Relaxed surfaces of Mn5Cd2Si (I4/mmm)

Miller indices refer to the conventional cell with roughly a = 4.0 Å, c = 15.0 Å. A slab's termination, or an adsorbate's site, needn't be the most stable one. Unless it was free, the lattice is the bulk crystal's, which may come from another functional.

A (001) slab (8 Cd, 20 Mn and 4 Si atoms, net moment 10.9 μB), relaxed in RPBE with the first 17 atoms held:
32
Lattice="4.0367 0 0 0 8.0734 0 0 0 29.6048" pbc="T T F"
Cd 0 0 5.992
Cd 2.018 2.358 6.124
Cd 2.018 5.715 6.124
Mn 2.018 0 8.129
Mn 0 2.008 8.197
Mn 0 6.065 8.197
Mn 2.018 4.037 8.322
Mn 2.018 2.018 9.661
Mn 2.018 6.055 9.661
Si 0 0 9.847
Si 0 4.037 9.847
Mn 2.018 0 11.379
Mn 0 2.018 11.379
Mn 2.018 4.037 11.379
Mn 0 6.055 11.379
Cd 2.018 2.018 13.552
Cd 2.018 6.055 13.552
Cd 0 0 13.627
Cd 0 4.037 13.628
Mn 2.018 0 15.805
Mn 0 2.027 15.807
Mn 2.018 4.037 15.81
Mn 0 6.047 15.807
Mn 0 0 17.236
Mn 0 4.037 17.267
Si 2.018 2.005 17.456
Si 2.018 6.068 17.456
Mn 2.018 0 18.968
Mn 0 2.028 18.964
Mn 2.018 4.037 18.978
Mn 0 6.046 18.964
Cd 0 0 21.021

A (001) slab with H added as an adsorbate (16 Cd, 1 H, 40 Mn and 8 Si atoms, net moment 21.2 μB), relaxed in RPBE with the first 34 atoms held:
65
Lattice="8.0734 0 0 0 8.0734 0 0 0 29.6048" pbc="T T F"
Cd 0 0 5.992
Cd 4.037 0 5.992
Cd 2.018 2.358 6.124
Cd 6.055 2.358 6.124
Cd 2.018 5.715 6.124
Cd 6.055 5.715 6.124
Mn 2.018 0 8.129
Mn 6.055 0 8.129
Mn 0 2.008 8.197
Mn 4.037 2.008 8.197
Mn 0 6.065 8.197
Mn 4.037 6.065 8.197
Mn 2.018 4.037 8.322
Mn 6.055 4.037 8.322
Mn 2.018 2.018 9.661
Mn 6.055 2.018 9.661
Mn 2.018 6.055 9.661
Mn 6.055 6.055 9.661
Si 0 0 9.847
Si 4.037 0 9.847
Si 0 4.037 9.847
Si 4.037 4.037 9.847
Mn 2.018 0 11.379
Mn 6.055 0 11.379
Mn 0 2.018 11.379
Mn 4.037 2.018 11.379
Mn 2.018 4.037 11.379
Mn 6.055 4.037 11.379
Mn 0 6.055 11.379
Mn 4.037 6.055 11.379
Cd 2.018 2.018 13.552
Cd 6.055 2.018 13.552
Cd 2.018 6.055 13.552
Cd 6.055 6.055 13.552
Cd 0 0 13.624
Cd 4.037 0 13.628
Cd 0 4.037 13.622
Cd 4.037 4.037 13.622
Mn 2.012 0 15.804
Mn 6.062 0 15.804
Mn 0 2.036 15.805
Mn 4.037 2.04 15.804
Mn 2.014 4.037 15.813
Mn 6.059 4.037 15.813
Mn 0 6.037 15.805
Mn 4.037 6.034 15.804
Mn 0 0 17.236
Mn 4.037 0 17.233
Mn 0 4.037 17.316
Mn 4.037 4.037 17.277
Si 2.025 1.999 17.451
Si 6.049 1.999 17.451
Si 2.025 6.074 17.451
Si 6.049 6.074 17.451
Mn 2.016 0 18.969
Mn 6.057 0 18.969
Mn 0 1.996 18.954
Mn 4.037 2.028 18.966
Mn 2.048 4.037 18.964
Mn 6.025 4.037 18.964
Mn 4.037 6.046 18.966
Mn 0 6.077 18.954
H 0 4.037 19.173
Cd 0 0 21.016
Cd 4.037 0 21.012

A (001) slab with H added as an adsorbate (16 Cd, 1 H, 40 Mn and 8 Si atoms, net moment 21.4 μB), relaxed in RPBE with the first 34 atoms held:
65
Lattice="8.0734 0 0 0 8.0734 0 0 0 29.6048" pbc="T T F"
Cd 0 0 5.992
Cd 4.037 0 5.992
Cd 2.018 2.358 6.124
Cd 6.055 2.358 6.124
Cd 2.018 5.715 6.124
Cd 6.055 5.715 6.124
Mn 2.018 0 8.129
Mn 6.055 0 8.129
Mn 0 2.008 8.197
Mn 4.037 2.008 8.197
Mn 0 6.065 8.197
Mn 4.037 6.065 8.197
Mn 2.018 4.037 8.322
Mn 6.055 4.037 8.322
Mn 2.018 2.018 9.661
Mn 6.055 2.018 9.661
Mn 2.018 6.055 9.661
Mn 6.055 6.055 9.661
Si 0 0 9.847
Si 4.037 0 9.847
Si 0 4.037 9.847
Si 4.037 4.037 9.847
Mn 2.018 0 11.379
Mn 6.055 0 11.379
Mn 0 2.018 11.379
Mn 4.037 2.018 11.379
Mn 2.018 4.037 11.379
Mn 6.055 4.037 11.379
Mn 0 6.055 11.379
Mn 4.037 6.055 11.379
Cd 2.018 2.018 13.552
Cd 6.055 2.018 13.552
Cd 2.018 6.055 13.552
Cd 6.055 6.055 13.552
Cd 0 0 13.621
Cd 4.038 0 13.627
Cd 0 4.037 13.633
Cd 4.036 4.035 13.622
Mn 6.055 0.001 15.813
Mn 0.011 2.02 15.806
Mn 4.052 2.029 15.817
Mn 2.027 4.034 15.814
Mn 6.036 4.035 15.809
Mn 4.032 6.044 15.805
Mn 0.001 6.066 15.809
Mn 2.017 8.056 15.808
Mn 8.043 4.06 17.221
Mn 4.031 8.068 17.242
Mn 0.01 0.031 17.251
Mn 4.004 4.041 17.285
Si 2.031 1.992 17.441
Si 6.09 2.008 17.473
Si 2.021 6.035 17.481
Si 6.046 6.065 17.452
Mn 6.055 0 18.949
Mn 4.043 2.03 18.966
Mn 0.054 2.079 18.979
Mn 1.946 3.986 18.997
Mn 6.053 4.04 18.979
Mn 4.037 6.032 18.98
Mn 8.062 6.062 18.958
Mn 2.022 8.068 18.988
H 0.84 3.156 20.131
Cd 7.976 0.016 21.014
Cd 4.156 8.036 21.03

A (001) slab with N added as an adsorbate (16 Cd, 40 Mn, 1 N and 8 Si atoms, net moment 19.8 μB), relaxed in RPBE with the first 34 atoms held:
65
Lattice="8.0734 0 0 0 8.0734 0 0 0 29.6048" pbc="T T F"
Cd 0 0 5.992
Cd 4.037 0 5.992
Cd 2.018 2.358 6.124
Cd 6.055 2.358 6.124
Cd 2.018 5.715 6.124
Cd 6.055 5.715 6.124
Mn 2.018 0 8.129
Mn 6.055 0 8.129
Mn 0 2.008 8.197
Mn 4.037 2.008 8.197
Mn 0 6.065 8.197
Mn 4.037 6.065 8.197
Mn 2.018 4.037 8.322
Mn 6.055 4.037 8.322
Mn 2.018 2.018 9.661
Mn 6.055 2.018 9.661
Mn 2.018 6.055 9.661
Mn 6.055 6.055 9.661
Si 0 0 9.847
Si 4.037 0 9.847
Si 0 4.037 9.847
Si 4.037 4.037 9.847
Mn 2.018 0 11.379
Mn 6.055 0 11.379
Mn 0 2.018 11.379
Mn 4.037 2.018 11.379
Mn 2.018 4.037 11.379
Mn 6.055 4.037 11.379
Mn 0 6.055 11.379
Mn 4.037 6.055 11.379
Cd 2.018 2.018 13.552
Cd 6.055 2.018 13.552
Cd 2.018 6.055 13.552
Cd 6.055 6.055 13.552
Cd 0 0 13.629
Cd 4.037 0 13.626
Cd 0 4.037 13.632
Cd 4.037 4.037 13.624
Mn 2.02 0 15.806
Mn 6.053 0 15.806
Mn 0 2.022 15.815
Mn 4.037 2.024 15.798
Mn 2.024 4.037 15.808
Mn 6.05 4.037 15.808
Mn 4.037 6.05 15.798
Mn 0 6.051 15.815
Mn 0 4.037 17.198
Mn 0 0 17.258
Mn 4.037 0 17.289
Mn 4.037 4.037 17.272
Si 2.047 1.982 17.456
Si 6.026 1.982 17.456
Si 2.047 6.091 17.456
Si 6.026 6.091 17.456
Mn 0 2.092 18.922
Mn 1.937 4.037 18.9
Mn 6.136 4.037 18.9
Mn 0 5.981 18.922
Mn 2.001 0 18.999
Mn 6.072 0 18.999
Mn 4.037 2.078 19.009
Mn 4.037 5.996 19.009
N 0 4.037 19.267
Cd 0 0 20.983
Cd 4.037 0 21.029

A (001) slab (16 Cd, 40 Mn and 8 Si atoms, net moment 21.9 μB), relaxed in RPBE with the first 34 atoms held:
64
Lattice="8.0734 0 0 0 8.0734 0 0 0 29.6048" pbc="T T F"
Cd 0 0 5.992
Cd 4.037 0 5.992
Cd 2.018 2.358 6.124
Cd 6.055 2.358 6.124
Cd 2.018 5.715 6.124
Cd 6.055 5.715 6.124
Mn 2.018 0 8.129
Mn 6.055 0 8.129
Mn 0 2.008 8.197
Mn 4.037 2.008 8.197
Mn 0 6.065 8.197
Mn 4.037 6.065 8.197
Mn 2.018 4.037 8.322
Mn 6.055 4.037 8.322
Mn 2.018 2.018 9.661
Mn 6.055 2.018 9.661
Mn 2.018 6.055 9.661
Mn 6.055 6.055 9.661
Si 0 0 9.847
Si 4.037 0 9.847
Si 0 4.037 9.847
Si 4.037 4.037 9.847
Mn 2.018 0 11.379
Mn 6.055 0 11.379
Mn 0 2.018 11.379
Mn 4.037 2.018 11.379
Mn 2.018 4.037 11.379
Mn 6.055 4.037 11.379
Mn 0 6.055 11.379
Mn 4.037 6.055 11.379
Cd 2.018 2.018 13.552
Cd 6.055 2.018 13.552
Cd 2.018 6.055 13.552
Cd 6.055 6.055 13.552
Cd 0 0 13.626
Cd 4.037 0 13.624
Cd 0 4.037 13.629
Cd 4.037 4.037 13.627
Mn 2.02 0 15.808
Mn 6.053 0 15.808
Mn 0 2.028 15.81
Mn 4.037 2.025 15.809
Mn 2.02 4.037 15.819
Mn 6.053 4.037 15.819
Mn 0 6.046 15.81
Mn 4.037 6.049 15.809
Mn 0 0 17.242
Mn 4.037 0 17.246
Mn 0 4.037 17.271
Mn 4.037 4.037 17.273
Si 2.016 2.005 17.461
Si 6.057 2.005 17.461
Si 2.016 6.069 17.461
Si 6.057 6.069 17.461
Mn 2.014 0 18.976
Mn 6.059 0 18.976
Mn 0 2.03 18.975
Mn 4.037 2.026 18.968
Mn 2.019 4.037 18.986
Mn 6.054 4.037 18.986
Mn 0 6.043 18.975
Mn 4.037 6.047 18.968
Cd 0 0 21.033
Cd 4.037 0 21.022
